Relaxed structures from a DFT study of interstitial H in amorphous Ga-Zn oxide (Ga:Zn = 2:1)

They can include metastable forms and reference structures, such as a clean host or a free molecule. Learned potentials proposed many of the starting structures, and made any amorphous part.

A periodic cell (Ga48HO96Zn24, charge +1), relaxed in r2SCAN:
169
Lattice="12.7739 0 0 0 12.7739 0 0 0 12.7739" pbc="T T T"
O 4.755 3.944 0.04
Ga 8.946 1.693 0.092
O 7.245 4.965 0.294
Ga 4.663 11.642 0.345
O 2.801 11.508 0.353
Ga 9.102 11.496 0.516
Ga 3.683 5.379 0.641
Ga 4.233 8.451 0.7
H 3.456 1.919 0.843
O 10.818 7.911 0.983
Ga 1.944 9.934 0.995
O 0.068 10.043 1.042
O 9.946 0.269 1.13
Ga 7.113 8.996 1.237
Zn 1.639 12.748 1.183
O 0 1.033 1.306
Ga 11.482 6.246 1.288
O 7.775 2.424 1.388
O 1.988 4.761 1.449
O 7.711 10.72 1.401
O 2.906 1.492 1.52
Ga 6.21 3.777 1.455
Zn 8.343 5.813 1.77
Zn 1.509 2.744 1.913
O 10.141 5.119 1.927
O 5.168 12.356 1.949
O 12.596 3.747 2.02
O 8.239 7.753 2.064
O 5.59 8.375 2.084
O 3.031 8.929 2.228
Ga 11.243 0.745 2.345
O 4.183 5.856 2.426
O 10.38 10.199 2.435
Ga 9.823 8.479 2.497
O 5.119 2.926 2.666
O 12.657 6.544 2.66
O 1.323 11.475 2.686
Ga 12.28 10.65 2.78
O 6.892 5.113 2.852
Zn 4.469 1.168 3.016
Ga 11.015 3.842 2.975
Ga 8.379 1.83 3.058
O 10.264 2.17 3.063
Ga 0.889 4.935 3.156
Ga 6.47 11.929 3.203
Zn 3.039 7.222 3.254
O 8.14 0.001 3.364
Zn 6.026 6.878 3.388
Zn 4.063 4.289 3.583
Zn 4.594 9.49 3.6
O 11.485 12.198 3.553
O 2.132 3.469 3.754
Zn 9.568 11.487 3.754
O 10.27 7.483 4.029
O 12.696 9.286 4.048
O 6.29 10.318 3.976
O 1.836 6.128 4.244
Ga 12.126 7.474 4.176
Ga 2.145 11.93 4.238
O 11.963 4.44 4.448
O 5.564 0.299 4.503
O 2.842 0.843 4.542
O 7.715 2.564 4.559
Zn 7.115 4.377 4.647
O 4.478 7.649 4.612
O 3.455 10.718 4.702
O 7.317 7.574 4.84
O 5.148 4.582 5.241
Zn 7.416 9.472 5.218
Ga 1.983 2.437 5.258
Ga 8.938 6.921 5.312
O 9.121 10.422 5.283
Zn 7.091 1.008 5.507
O 0.824 11.675 5.539
O 8.734 5.107 5.622
O 0.279 1.871 5.77
Ga 0.274 9.892 5.774
O 12.595 7.144 5.921
Zn 4.301 0.442 6.041
Ga 1.277 5.99 5.967
Ga 12.037 3.553 6.084
Ga 4.367 7.149 6.343
O 10.33 2.693 6.405
Ga 12.724 0.213 6.489
Ga 4.972 3.334 6.54
O 1.054 4.264 6.482
Ga 3.337 10.337 6.476
O 3.243 2.635 6.624
O 1.777 9.355 6.648
O 10.943 12.605 6.631
O 8.287 0.085 6.689
Ga 10.181 10.902 6.684
O 11.616 9.785 6.838
O 5.721 1.625 6.91
O 9.497 7.79 6.852
O 2.672 6.638 6.994
Ga 9.411 4.254 7.144
Ga 9.673 1.159 7.208
O 4.178 8.896 7.255
O 3.426 11.972 7.327
Zn 11.417 7.84 7.417
O 6.9 9.699 7.376
O 11.281 4.755 7.462
O 5.68 6.875 7.701
O 6.006 3.917 7.928
Zn 2.278 3.608 8.035
Ga 2.052 8.138 8.036
Ga 8.486 8.822 7.959
Zn 7.532 11.62 7.995
O 8.461 2.608 8.236
O 9.248 10.498 8.289
O 0.51 12.717 8.262
Ga 5.669 8.664 8.357
O 8.463 5.322 8.454
Ga 6.6 5.501 8.55
Ga 6.588 2.093 8.573
O 0.289 8.206 8.643
Ga 2.244 12.127 8.79
O 0.674 2.937 8.863
Ga 12.236 4.282 8.986
O 10.316 0.942 9.057
O 6.895 0.258 9.17
O 10.742 7.222 9.307
O 3.337 4.449 9.44
O 7.843 7.888 9.397
Ga 11.861 0.021 9.538
O 2.079 10.429 9.495
O 2.805 7.565 9.611
Ga 9.125 6.55 9.706
Ga 9.553 2.472 9.767
O 0.477 5.649 9.824
Zn 0.208 9.935 9.753
O 11.475 11.064 9.829
O 2.707 0.743 9.889
O 5.143 9.187 10.004
O 5.599 2.388 10.132
O 10.881 3.685 10.068
Ga 2.401 5.859 10.111
Ga 12.369 7.25 10.129
Zn 9.661 10.615 10.324
Zn 1.293 1.967 10.384
O 6.384 5.294 10.441
Zn 4.446 0.958 10.454
Zn 3.2 9.213 10.644
O 7.633 10.724 10.59
Zn 4.73 3.983 10.788
Ga 7.031 12.468 10.908
O 12.577 0.768 11.039
O 8.373 2.695 11.195
Ga 6.467 9.464 11.23
O 9.185 5.603 11.286
O 12.486 8.641 11.293
Ga 7.767 4.417 11.387
O 5.34 12.549 11.656
Zn 10.671 4.435 11.862
O 2.404 5.533 11.892
O 8.389 0.09 12.053
O 0.877 2.946 12.107
Zn 6.341 6.539 12.131
O 10.111 10.356 12.236
O 7.268 8.213 12.283
O 2.683 8.876 12.439
Ga 12.2 1.83 12.476
O 12.128 5.585 12.476
O 4.566 6.857 12.633
O 10.582 2.642 12.703
Ga 0.97 4.701 12.651
Ga 11.533 9.283 12.713
O 5.297 9.936 12.719

A periodic cell (Ga48HO96Zn24, charge +1), relaxed in HSE06:
169
Lattice="12.7739 0 0 0 12.7739 0 0 0 12.7739" pbc="T T T"
O 4.759 3.96 0.027
Ga 8.947 1.692 0.081
O 7.249 4.958 0.279
O 2.808 11.499 0.376
Ga 4.667 11.637 0.353
Ga 9.097 11.498 0.496
Ga 3.68 5.377 0.639
Ga 4.243 8.45 0.701
H 3.452 1.89 0.856
O 10.836 7.903 0.989
Ga 1.954 9.92 0.99
O 9.932 0.265 1.126
O 0.084 10.036 1.053
Ga 7.126 8.978 1.228
Zn 1.633 12.733 1.202
O 12.762 1.018 1.295
Ga 11.486 6.236 1.298
O 7.78 2.418 1.376
Ga 6.212 3.776 1.436
O 7.733 10.692 1.38
O 2.899 1.475 1.53
O 1.989 4.754 1.454
Zn 8.348 5.797 1.76
Zn 1.528 2.752 1.918
O 10.15 5.113 1.94
O 12.605 3.741 2.026
O 8.257 7.741 2.044
O 5.18 12.349 1.951
O 5.602 8.373 2.077
O 3.042 8.922 2.224
Ga 11.238 0.733 2.33
O 4.179 5.849 2.421
Ga 9.833 8.463 2.494
O 10.401 10.174 2.451
O 5.115 2.916 2.626
O 12.651 6.532 2.673
O 1.317 11.48 2.709
O 6.89 5.107 2.834
Ga 12.289 10.642 2.79
Zn 4.483 1.163 3.009
Ga 8.388 1.811 3.036
O 10.269 2.162 3.044
Ga 11.024 3.829 2.972
Ga 0.887 4.926 3.165
Ga 6.462 11.934 3.223
Zn 3.047 7.208 3.256
O 8.134 12.763 3.349
Zn 6.033 6.88 3.382
O 11.479 12.191 3.537
Zn 4.081 4.276 3.571
Zn 4.586 9.488 3.607
Zn 9.568 11.473 3.743
O 2.133 3.466 3.765
O 10.278 7.481 4.03
O 6.276 10.323 3.982
O 12.71 9.282 4.06
O 1.825 6.128 4.242
Ga 12.132 7.477 4.179
Ga 2.139 11.933 4.256
O 11.969 4.418 4.446
O 5.564 0.304 4.509
O 7.734 2.551 4.532
O 2.838 0.84 4.565
Zn 7.13 4.36 4.624
O 4.477 7.644 4.617
O 3.441 10.719 4.723
O 7.332 7.58 4.822
O 5.176 4.531 5.217
Zn 7.414 9.476 5.213
Ga 1.986 2.438 5.268
Ga 8.942 6.921 5.305
O 9.112 10.44 5.291
Zn 7.093 1.026 5.506
O 8.74 5.111 5.615
O 0.816 11.68 5.551
O 0.286 1.876 5.791
Ga 0.278 9.897 5.781
O 12.596 7.141 5.921
Ga 1.275 5.991 5.962
Zn 4.298 0.448 6.05
Ga 12.041 3.554 6.088
O 10.33 2.699 6.418
Ga 4.352 7.196 6.355
Ga 12.721 0.219 6.499
Ga 4.976 3.33 6.542
O 1.051 4.275 6.488
Ga 3.332 10.349 6.496
O 3.244 2.654 6.628
O 10.944 12.609 6.639
O 8.286 0.103 6.696
O 1.774 9.375 6.679
Ga 10.18 10.909 6.684
O 9.488 7.796 6.842
O 11.607 9.787 6.817
O 5.722 1.628 6.914
O 2.66 6.667 6.982
Ga 9.418 4.263 7.134
Ga 9.675 1.165 7.212
O 4.197 8.919 7.252
O 3.42 11.979 7.343
Zn 11.407 7.851 7.407
O 6.905 9.699 7.378
O 11.284 4.75 7.461
O 5.67 6.881 7.697
O 5.994 3.92 7.932
Zn 2.28 3.623 8.04
Ga 2.016 8.132 8.04
Ga 8.488 8.827 7.952
Zn 7.538 11.627 7.992
O 8.453 2.609 8.242
O 9.249 10.497 8.287
O 0.508 12.731 8.269
O 8.457 5.325 8.433
Ga 5.681 8.666 8.359
Ga 6.596 5.503 8.535
Ga 6.587 2.091 8.575
O 0.266 8.225 8.647
Ga 2.238 12.14 8.803
O 0.682 2.961 8.879
Ga 12.236 4.293 8.988
O 10.32 0.957 9.053
O 6.882 0.251 9.176
O 10.725 7.231 9.302
O 3.324 4.479 9.449
O 7.838 7.882 9.374
Ga 11.856 0.032 9.539
O 2.069 10.456 9.524
O 2.778 7.573 9.607
Ga 9.114 6.546 9.69
Ga 9.552 2.48 9.76
O 0.461 5.671 9.823
Zn 0.206 9.947 9.781
O 11.473 11.08 9.829
O 2.71 0.749 9.898
O 5.151 9.183 10.002
O 5.588 2.386 10.121
O 10.878 3.691 10.055
Ga 2.381 5.873 10.129
Ga 12.347 7.265 10.12
Zn 9.667 10.61 10.33
Zn 1.289 1.97 10.389
O 6.393 5.293 10.426
Zn 4.454 0.945 10.463
Zn 3.201 9.218 10.637
O 7.634 10.72 10.606
Zn 4.734 3.99 10.77
Ga 7.031 12.461 10.909
O 12.571 0.779 11.035
O 8.379 2.701 11.188
Ga 6.459 9.468 11.237
O 9.183 5.597 11.263
O 12.471 8.64 11.297
Ga 7.768 4.417 11.375
O 5.347 12.543 11.667
Zn 10.672 4.432 11.85
O 2.385 5.541 11.904
O 8.391 0.093 12.041
O 0.876 2.945 12.12
Zn 6.327 6.527 12.119
O 10.129 10.36 12.243
O 7.249 8.204 12.274
O 2.697 8.877 12.438
Ga 12.203 1.828 12.478
O 12.124 5.566 12.495
O 4.56 6.854 12.639
O 10.582 2.631 12.684
Ga 0.966 4.695 12.666
Ga 11.541 9.283 12.73
O 5.294 9.936 12.717

A periodic cell (Ga48HO96Zn24, charge +1), relaxed in r2SCAN:
169
Lattice="12.7739 0 0 0 12.7739 0 0 0 12.7739" pbc="T T T"
O 5.299 9.955 0.008
Ga 9.017 1.641 0.12
Ga 0.835 4.523 0.17
O 7.042 4.881 0.357
O 2.799 11.555 0.426
Ga 4.639 11.676 0.395
Ga 9.1 11.463 0.589
Zn 3.695 2.694 0.777
Ga 4.197 8.522 0.756
Ga 3.779 5.516 0.876
O 10.772 7.892 0.973
O 0.048 10 1.082
Ga 1.929 10.016 1.084
O 12.677 0.795 1.224
Ga 11.514 6.249 1.241
Zn 1.692 0.119 1.34
O 9.849 0.249 1.279
Ga 7.078 8.991 1.265
O 7.953 2.397 1.506
O 2.09 5.052 1.463
O 7.715 10.691 1.478
O 3.033 1.344 1.722
Zn 8.398 5.884 1.699
Ga 6.645 3.734 1.826
O 12.673 3.877 1.81
O 10.141 5.075 1.786
O 5.309 12.342 1.945
O 8.22 7.759 2.084
O 5.574 8.365 2.129
O 5.073 2.993 2.328
O 3.028 8.924 2.289
Ga 11.289 0.659 2.374
Ga 9.826 8.45 2.518
O 10.368 10.173 2.46
O 4.371 5.861 2.605
O 12.644 6.497 2.64
O 1.333 11.397 2.705
Ga 11.117 3.837 2.809
Ga 12.282 10.605 2.805
Zn 4.443 1.081 3.012
O 7.139 5.111 2.991
Ga 8.581 1.715 3.148
O 10.415 2.152 3.09
Ga 1.029 4.793 3.099
Ga 6.521 11.897 3.24
Zn 3.041 7.223 3.337
Zn 6.056 6.886 3.469
O 8.19 12.715 3.515
Zn 4.103 4.213 3.65
O 11.499 12.137 3.617
Zn 4.59 9.487 3.654
O 2.276 3.539 3.844
Zn 9.606 11.408 3.837
O 10.27 7.438 4.035
O 12.681 9.236 4.062
O 6.273 10.321 4.066
O 1.771 6.154 4.233
Ga 12.153 7.403 4.152
O 12.031 4.332 4.337
Ga 2.125 11.884 4.262
O 5.548 0.339 4.487
O 7.714 2.521 4.504
O 2.816 0.769 4.641
O 4.461 7.663 4.696
Zn 7.219 4.348 4.8
O 3.453 10.703 4.752
O 7.322 7.558 4.879
Ga 1.98 2.384 5.197
O 5.267 4.395 5.214
Ga 8.956 6.921 5.333
Zn 7.39 9.453 5.296
O 9.105 10.376 5.361
Zn 7.083 0.998 5.514
O 0.793 11.639 5.549
O 8.759 5.115 5.703
O 0.268 1.855 5.752
Ga 0.239 9.86 5.777
O 12.551 7.125 5.928
Ga 11.997 3.528 6.016
Ga 1.239 5.978 5.96
Zn 4.279 0.429 6.058
O 10.297 2.673 6.423
Ga 4.277 7.227 6.43
Ga 12.705 0.2 6.475
O 0.972 4.271 6.489
Ga 3.312 10.342 6.527
O 3.212 2.605 6.622
Ga 4.936 3.286 6.596
O 8.254 0.081 6.73
O 1.749 9.357 6.668
O 10.922 12.59 6.667
Ga 10.168 10.882 6.751
O 9.473 7.772 6.894
O 11.597 9.771 6.859
O 5.72 1.596 6.951
O 2.591 6.668 7.03
Ga 9.655 1.142 7.237
Ga 9.407 4.241 7.21
O 4.157 8.927 7.339
O 11.234 4.764 7.412
Zn 11.38 7.828 7.423
O 6.885 9.675 7.431
O 3.424 11.967 7.374
O 5.617 6.869 7.738
Zn 2.143 3.537 7.957
O 5.906 3.917 8.019
Ga 8.471 8.786 8.022
Zn 7.517 11.594 8.023
Ga 1.937 8.168 8.073
O 0.488 12.707 8.249
O 8.419 2.607 8.269
O 9.223 10.467 8.347
Ga 5.66 8.649 8.43
O 8.427 5.303 8.513
Ga 6.582 5.513 8.548
Ga 6.582 2.039 8.602
O 0.177 8.233 8.67
Ga 2.21 12.129 8.803
O 0.569 2.905 8.859
Ga 12.145 4.26 8.944
O 10.282 0.954 9.081
O 6.908 0.228 9.218
O 3.199 4.493 9.29
O 10.598 7.294 9.406
O 7.73 7.835 9.413
Ga 11.842 0.031 9.526
O 2.032 10.429 9.513
O 2.685 7.576 9.644
O 0.332 5.698 9.655
Ga 9.506 2.464 9.809
Ga 9.034 6.517 9.811
Zn 0.159 9.949 9.794
O 11.433 11.08 9.836
O 2.701 0.775 9.853
O 10.754 3.77 10.037
Ga 2.191 5.852 9.951
O 5.087 9.145 10.073
O 5.584 2.347 10.159
Ga 12.251 7.26 10.162
Zn 1.275 1.98 10.375
Zn 4.677 3.996 10.422
Zn 9.644 10.616 10.375
Zn 4.419 0.907 10.488
O 6.32 5.279 10.467
O 7.608 10.691 10.647
Zn 3.122 9.211 10.69
O 12.582 0.767 10.999
Ga 7.039 12.446 10.959
O 8.337 2.66 11.261
O 12.464 8.643 11.318
Ga 6.417 9.459 11.281
O 9.059 5.568 11.398
Ga 7.659 4.352 11.46
O 2.121 5.394 11.729
O 5.346 12.551 11.691
H 2.849 4.724 11.807
Zn 10.64 4.421 11.891
O 8.419 0.055 12.086
O 0.93 2.886 12.11
Zn 6.231 6.529 12.092
O 7.195 8.167 12.317
O 10.101 10.355 12.279
O 4.197 4.071 12.442
O 12.124 5.585 12.411
Ga 12.277 1.764 12.504
O 2.656 8.939 12.504
O 10.628 2.579 12.658
O 4.466 6.891 12.675
Ga 11.524 9.277 12.746

A periodic cell (Ga48HO96Zn24, charge +1), relaxed in HSE06:
169
Lattice="12.7739 0 0 0 12.7739 0 0 0 12.7739" pbc="T T T"
O 5.297 9.959 0.004
Ga 9.014 1.64 0.113
Ga 0.831 4.504 0.184
O 7.045 4.873 0.346
O 2.81 11.548 0.448
Ga 4.646 11.676 0.401
Ga 9.096 11.465 0.564
Zn 3.679 2.708 0.794
Ga 4.208 8.526 0.756
Ga 3.769 5.519 0.873
O 10.796 7.882 0.978
O 0.062 9.994 1.09
Ga 1.94 10.009 1.084
O 12.668 0.783 1.212
O 9.84 0.244 1.269
Ga 11.521 6.235 1.257
Ga 7.093 8.975 1.254
Zn 1.69 0.113 1.353
O 7.738 10.665 1.449
O 7.951 2.39 1.498
O 2.094 5.027 1.466
O 3.034 1.336 1.723
Zn 8.406 5.867 1.702
Ga 6.646 3.728 1.81
O 12.679 3.869 1.829
O 10.152 5.071 1.813
O 5.329 12.345 1.94
O 8.239 7.748 2.061
O 5.588 8.366 2.12
O 5.076 2.995 2.316
O 3.041 8.923 2.287
Ga 11.282 0.649 2.359
Ga 9.837 8.437 2.51
O 10.388 10.148 2.474
O 4.366 5.86 2.597
O 12.645 6.488 2.655
O 1.334 11.398 2.72
Ga 11.125 3.826 2.821
Ga 12.29 10.598 2.811
Zn 4.454 1.082 2.996
O 7.134 5.1 2.977
Ga 8.584 1.7 3.131
O 10.415 2.142 3.071
Ga 1.036 4.781 3.106
Zn 3.047 7.217 3.34
Ga 6.508 11.91 3.263
Zn 6.056 6.892 3.461
O 8.186 12.706 3.498
Zn 4.112 4.215 3.649
O 11.494 12.131 3.598
Zn 4.583 9.487 3.662
Zn 9.604 11.395 3.821
O 2.282 3.536 3.86
O 10.275 7.438 4.034
O 12.695 9.235 4.07
O 6.263 10.328 4.065
O 1.774 6.144 4.231
Ga 12.154 7.408 4.152
O 12.034 4.314 4.347
Ga 2.12 11.884 4.275
O 5.546 0.346 4.491
O 7.737 2.51 4.49
O 2.809 0.765 4.661
O 4.462 7.66 4.699
Zn 7.235 4.333 4.781
O 3.441 10.704 4.77
O 7.335 7.565 4.86
Ga 1.984 2.381 5.207
O 5.285 4.369 5.205
Ga 8.958 6.922 5.326
Zn 7.388 9.459 5.289
O 9.096 10.396 5.366
Zn 7.082 1.015 5.516
O 0.783 11.645 5.555
O 8.76 5.121 5.703
O 0.275 1.86 5.774
Ga 0.244 9.866 5.78
O 12.555 7.124 5.923
Ga 12.003 3.529 6.026
Ga 1.239 5.978 5.951
Zn 4.273 0.436 6.067
O 10.299 2.68 6.441
Ga 4.273 7.248 6.435
Ga 12.703 0.204 6.482
O 0.969 4.283 6.499
Ga 3.309 10.349 6.543
O 3.214 2.623 6.625
Ga 4.939 3.29 6.598
O 8.253 0.099 6.737
O 1.744 9.375 6.694
Ga 10.165 10.888 6.749
O 10.922 12.592 6.675
O 11.588 9.773 6.835
O 9.465 7.778 6.883
O 5.72 1.603 6.952
O 2.584 6.688 7.015
Ga 9.657 1.147 7.241
Ga 9.414 4.252 7.205
O 4.17 8.938 7.333
O 11.238 4.759 7.418
Zn 11.372 7.839 7.406
O 6.887 9.674 7.432
O 3.419 11.97 7.386
O 5.612 6.872 7.735
Zn 2.149 3.558 7.962
O 5.899 3.924 8.018
Ga 8.47 8.789 8.015
Zn 7.521 11.599 8.02
Ga 1.912 8.157 8.069
O 8.411 2.608 8.278
O 9.221 10.465 8.341
O 0.486 12.718 8.254
Ga 5.667 8.649 8.427
O 8.422 5.305 8.5
Ga 6.579 5.515 8.54
Ga 6.581 2.038 8.602
O 0.161 8.246 8.664
Ga 2.204 12.137 8.813
O 0.583 2.931 8.879
Ga 12.148 4.269 8.951
O 10.283 0.964 9.079
O 6.889 0.221 9.222
O 3.193 4.523 9.297
O 10.583 7.304 9.402
O 7.728 7.829 9.393
Ga 11.835 0.034 9.521
O 2.024 10.451 9.537
O 2.659 7.582 9.639
O 0.319 5.715 9.668
Ga 9.503 2.47 9.805
Ga 9.027 6.516 9.798
Zn 0.16 9.958 9.813
O 11.431 11.088 9.828
O 2.703 0.769 9.866
O 10.754 3.768 10.028
Ga 2.176 5.862 9.972
O 5.571 2.349 10.143
Ga 12.234 7.279 10.144
O 5.095 9.143 10.067
Zn 1.269 1.972 10.379
Zn 4.674 4.001 10.418
Zn 9.651 10.607 10.377
Zn 4.431 0.893 10.479
O 6.326 5.275 10.458
Zn 3.122 9.214 10.684
O 7.609 10.688 10.659
O 12.571 0.768 10.992
Ga 7.037 12.439 10.958
O 8.34 2.667 11.256
O 12.453 8.64 11.317
Ga 6.409 9.464 11.284
O 9.059 5.562 11.379
Ga 7.661 4.354 11.45
O 2.111 5.388 11.74
O 5.351 12.547 11.697
H 2.841 4.726 11.815
Zn 10.643 4.416 11.879
O 8.419 0.059 12.074
O 0.923 2.874 12.121
Zn 6.218 6.521 12.085
O 7.177 8.162 12.306
O 10.122 10.358 12.282
O 4.18 4.077 12.441
O 12.122 5.558 12.438
Ga 12.271 1.753 12.499
O 2.669 8.943 12.506
O 10.625 2.566 12.644
O 4.461 6.892 12.683
Ga 11.535 9.274 12.759

A periodic cell (Ga48HO96Zn24, charge -1), relaxed in r2SCAN:
169
Lattice="12.7739 0 0 0 12.7739 0 0 0 12.7739" pbc="T T T"
Ga 8.934 1.565 0.067
Ga 0.755 4.478 0.156
O 6.954 4.748 0.338
Ga 4.696 11.595 0.283
O 2.852 11.612 0.411
Ga 9.127 11.387 0.546
Ga 3.473 5.453 0.562
Ga 5.771 3.157 0.736
Ga 4.184 8.448 0.734
O 10.721 7.843 0.948
O 0.043 9.98 1.035
Ga 1.948 10.059 1.115
O 9.9 0.168 1.168
O 12.7 0.858 1.19
Ga 7.063 8.941 1.173
Zn 1.671 0.077 1.29
Ga 11.327 6.138 1.265
O 7.89 2.315 1.381
O 2.059 4.455 1.532
O 7.731 10.637 1.466
O 12.455 3.886 1.815
Zn 8.061 5.641 1.772
O 5.438 12.349 1.78
O 9.919 5.072 1.948
O 8.142 7.676 2.099
O 5.563 8.394 2.082
Ga 11.266 0.667 2.305
Zn 2.77 2.831 2.331
O 4.066 5.965 2.264
O 3.029 8.95 2.287
O 4.888 2.977 2.402
O 10.335 10.127 2.422
Ga 9.762 8.399 2.478
O 2.798 0.924 2.566
O 12.559 6.454 2.578
O 1.32 11.349 2.676
Ga 12.277 10.582 2.752
Zn 4.705 1.037 2.917
Ga 10.956 3.806 2.87
Ga 8.449 1.722 3
O 10.32 2.091 3.068
Ga 0.83 4.779 3.143
Ga 6.597 11.775 3.093
O 6.809 5.39 3.248
Zn 3.024 7.194 3.313
Zn 4.932 4.698 3.402
O 8.182 12.704 3.447
O 11.489 12.127 3.527
Zn 6.269 7.286 3.572
Zn 4.468 9.55 3.647
Zn 9.628 11.418 3.782
O 1.935 3.469 3.953
O 10.28 7.48 4.032
O 12.663 9.215 4.004
O 6.248 10.256 3.996
Ga 12.175 7.387 4.119
Ga 2.172 12.195 4.121
O 1.637 6.209 4.179
O 5.58 0.226 4.439
O 7.652 2.54 4.418
O 11.884 4.365 4.371
Zn 7.651 4.386 4.595
O 4.485 7.667 4.65
O 3.425 10.877 4.694
O 7.415 7.725 5.069
O 2.659 0.845 5.201
O 9.107 10.455 5.341
Zn 7.063 0.992 5.433
O 4.863 4.91 5.418
Ga 9.05 7.04 5.4
Zn 7.361 9.624 5.375
O 0.768 11.701 5.406
Ga 1.894 2.535 5.497
O 8.887 5.215 5.741
Ga 0.252 9.936 5.672
O 0.145 1.914 5.875
Ga 1.229 5.994 5.942
O 12.499 7.08 5.909
Zn 4.319 0.408 6.082
Ga 11.928 3.561 6.054
Ga 4.418 6.642 6.174
Ga 12.731 0.195 6.446
O 10.2 2.723 6.377
Ga 3.234 10.369 6.44
O 0.935 4.294 6.498
Ga 4.887 3.467 6.584
O 1.699 9.34 6.568
O 10.922 12.605 6.644
O 8.219 0.136 6.691
Ga 10.189 10.89 6.735
O 5.684 1.727 6.803
O 3.189 2.885 6.818
O 11.639 9.819 6.808
O 2.673 6.576 6.943
O 9.54 7.864 6.966
Ga 9.653 1.159 7.187
Ga 9.401 4.265 7.279
Zn 11.467 7.9 7.424
O 3.948 8.939 7.365
O 6.828 9.692 7.434
O 3.505 11.911 7.424
O 11.237 4.735 7.487
O 5.624 6.862 7.673
O 6.067 3.994 7.862
Ga 2.154 8.13 7.98
Ga 8.419 8.808 8.047
Zn 7.509 11.627 7.982
Zn 2.148 3.818 8.127
O 0.514 12.66 8.217
O 8.423 2.619 8.255
Ga 5.481 8.658 8.278
O 9.19 10.502 8.296
Ga 6.565 2.1 8.492
O 8.46 5.356 8.536
Ga 6.606 5.568 8.58
O 0.303 8.178 8.608
Ga 2.252 12.111 8.8
O 0.6 2.919 8.857
O 10.281 0.917 9.036
Ga 12.17 4.252 9.016
O 6.893 0.263 9.159
O 10.66 7.295 9.423
O 3.168 4.611 9.539
O 7.787 7.85 9.472
O 2.048 10.441 9.543
Ga 11.845 12.744 9.46
O 2.689 7.566 9.677
Zn 0.205 9.907 9.729
Ga 9.489 2.404 9.795
O 0.376 5.639 9.811
Ga 9.092 6.543 9.849
O 11.438 11.013 9.754
O 2.696 0.733 9.896
O 5.467 2.407 9.946
O 10.735 3.71 10.019
O 5.095 9.097 9.996
Ga 12.335 7.255 10.111
Zn 1.276 1.938 10.342
Ga 2.216 5.933 10.345
Zn 9.658 10.573 10.336
Zn 4.453 0.927 10.44
O 6.339 5.26 10.445
Zn 4.624 3.994 10.607
O 7.624 10.618 10.567
Zn 3.146 9.203 10.68
Ga 7.036 12.367 10.868
O 12.571 0.684 10.954
O 8.286 2.623 11.193
Ga 6.469 9.314 11.159
O 12.507 8.628 11.284
Ga 7.676 4.342 11.433
O 9.071 5.546 11.409
O 5.316 12.402 11.513
Zn 10.604 4.335 11.86
O 0.774 2.907 11.996
O 8.411 12.733 12.011
O 1.997 5.692 12.13
Zn 6.175 6.431 12.156
O 10.104 10.265 12.232
O 7.223 8.069 12.272
Ga 12.205 1.714 12.417
O 4.379 4.034 12.535
O 11.99 5.512 12.454
O 4.409 6.912 12.508
O 2.673 9.018 12.513
H 5.898 1.889 12.633
O 10.553 2.49 12.58
Ga 11.54 9.192 12.72
O 5.362 9.878 12.709
